Relaxed structures: Fm-3m Tl2PtCl6(111) on Fd-3m Si(111)

1 cell of Tl2PtCl6(111) on 3 of Si(111), with [10-1] along [1-21]; the film is strained by −3.0% and −3.0% in the plane and +2.3% along its normal. The learned potential PET-MAD placed the film on the substrate, for up to three pairs of terminations. DFT then relaxed up to 6 Å on each side of the interface, with the rest of the substrate held and the rest of the film rigid, and the same atoms of each slab alone.

The interface (24 Cl, 3 H, 4 Pt, 48 Si and 8 Tl atoms), relaxed in r2SCAN+rVV10:
87
Lattice="0 6.6516 0 -5.7604 -3.3258 0 0 0 60.48" pbc="T T F"
H -3.829 0.006 6.668
H -5.749 3.332 6.668
H -1.909 3.332 6.668
Si -3.832 0.004 8.162
Si -5.752 3.33 8.162
Si -1.911 3.33 8.162
Si -5.753 1.111 8.918
Si -1.913 1.111 8.918
Si -3.833 4.437 8.918
Si -5.751 1.112 11.267
Si -1.911 1.112 11.267
Si -3.831 4.438 11.267
Si -5.751 -1.106 12.046
Si -3.831 2.22 12.046
Si -1.911 5.546 12.046
Si -1.92 -1.109 14.393
Si -3.84 2.217 14.393
Si 0 2.217 14.393
Si -3.84 0 15.177
Si 0 0 15.177
Si -1.92 3.326 15.177
Si -3.84 0 17.529
Si 0 0 17.529
Si -1.92 3.326 17.529
Si -3.84 -2.217 18.312
Si -1.92 1.109 18.312
Si 0 4.434 18.312
Si -3.84 -2.217 20.664
Si -1.92 1.109 20.664
Si 0 4.434 20.664
Si -1.92 -1.109 21.448
Si -3.84 2.217 21.448
Si 0 2.217 21.448
Si -1.92 -1.109 23.8
Si -3.84 2.217 23.8
Si 0 2.217 23.8
Si -3.84 0 24.584
Si 0 0 24.584
Si -1.92 3.326 24.584
Si -3.871 0.014 26.935
Si -1.905 3.339 26.947
Si -0.003 6.616 26.941
Si -3.85 -2.208 27.667
Si -1.923 1.098 27.655
Si -0.007 4.427 27.85
Si -3.843 -2.169 30.004
Si -1.966 1.06 29.987
Si -0.059 4.474 30.294
Si -0.056 2.163 30.784
Si -3.796 2.277 30.778
Si -2.021 -1.065 30.962
Cl -3.147 2.564 32.752
Cl -5.756 -1.901 32.85
Cl -0.066 4.627 33.597
Tl -2.911 -0.775 34.189
Pt -0.697 2.735 34.695
Cl -1.285 0.861 35.887
Cl -1.425 3.994 36.424
Cl -4.102 -0.845 36.718
Tl -4.277 2.378 36.728
Tl -0.298 2.472 39.344
Cl -3.182 0.851 39.443
Cl -3.215 4.105 39.44
Cl -0.255 5.778 39.442
Pt -4.138 2.469 40.806
Cl -5.091 -2.566 42.171
Cl -5.059 0.831 42.172
Cl -2.26 2.486 42.169
Tl -2.215 -0.854 42.272
Tl -4.138 2.472 45.073
Cl -4.096 -0.874 45.171
Cl -1.295 0.779 45.169
Cl -1.262 4.177 45.172
Pt -2.218 -0.857 46.535
Cl -3.171 0.76 47.9
Cl -3.139 4.157 47.901
Cl -0.34 5.812 47.898
Tl -0.295 2.472 48.001
Tl -2.217 -0.855 50.818
Cl -5.114 -2.485 50.941
Cl -5.116 0.773 50.945
Cl -2.177 2.469 50.947
Pt -0.293 2.467 52.322
Tl -4.133 2.467 53.616
Cl -4.162 -0.856 53.667
Cl -1.233 0.829 53.675
Cl -1.232 4.102 53.677

The strained slab of Fm-3m Tl2PtCl6(111) alone (24 Cl, 4 Pt and 8 Tl atoms), relaxed in r2SCAN+rVV10:
36
Lattice="0 6.6516 0 -5.7604 -3.3258 0 0 0 33.6" pbc="T T F"
Cl -5.106 -2.498 6.822
Cl -5.11 0.768 6.827
Cl -2.174 2.458 6.827
Tl -2.209 -0.867 6.933
Pt -0.288 2.458 8.169
Cl -4.169 -0.867 9.544
Cl -1.224 0.828 9.545
Cl -1.228 4.081 9.549
Tl -4.128 2.457 9.642
Tl -0.283 2.458 12.474
Cl -3.168 0.838 12.573
Cl -3.201 4.091 12.57
Cl -0.241 5.764 12.572
Pt -4.124 2.455 13.937
Cl -5.077 -2.579 15.301
Cl -5.045 0.818 15.303
Cl -2.246 2.473 15.3
Tl -2.201 -0.868 15.402
Tl -4.124 2.458 18.203
Cl -4.082 -0.888 18.302
Cl -1.281 0.765 18.299
Cl -1.248 4.163 18.302
Pt -2.204 -0.871 19.666
Cl -3.157 0.746 21.03
Cl -3.125 4.144 21.032
Cl -0.326 5.799 21.029
Tl -0.281 2.458 21.131
Tl -2.203 -0.869 23.948
Cl -5.1 -2.499 24.071
Cl -5.101 0.759 24.075
Cl -2.163 2.456 24.077
Pt -0.279 2.454 25.452
Tl -4.119 2.453 26.746
Cl -4.148 -0.87 26.797
Cl -1.218 0.815 26.806
Cl -1.218 4.088 26.808
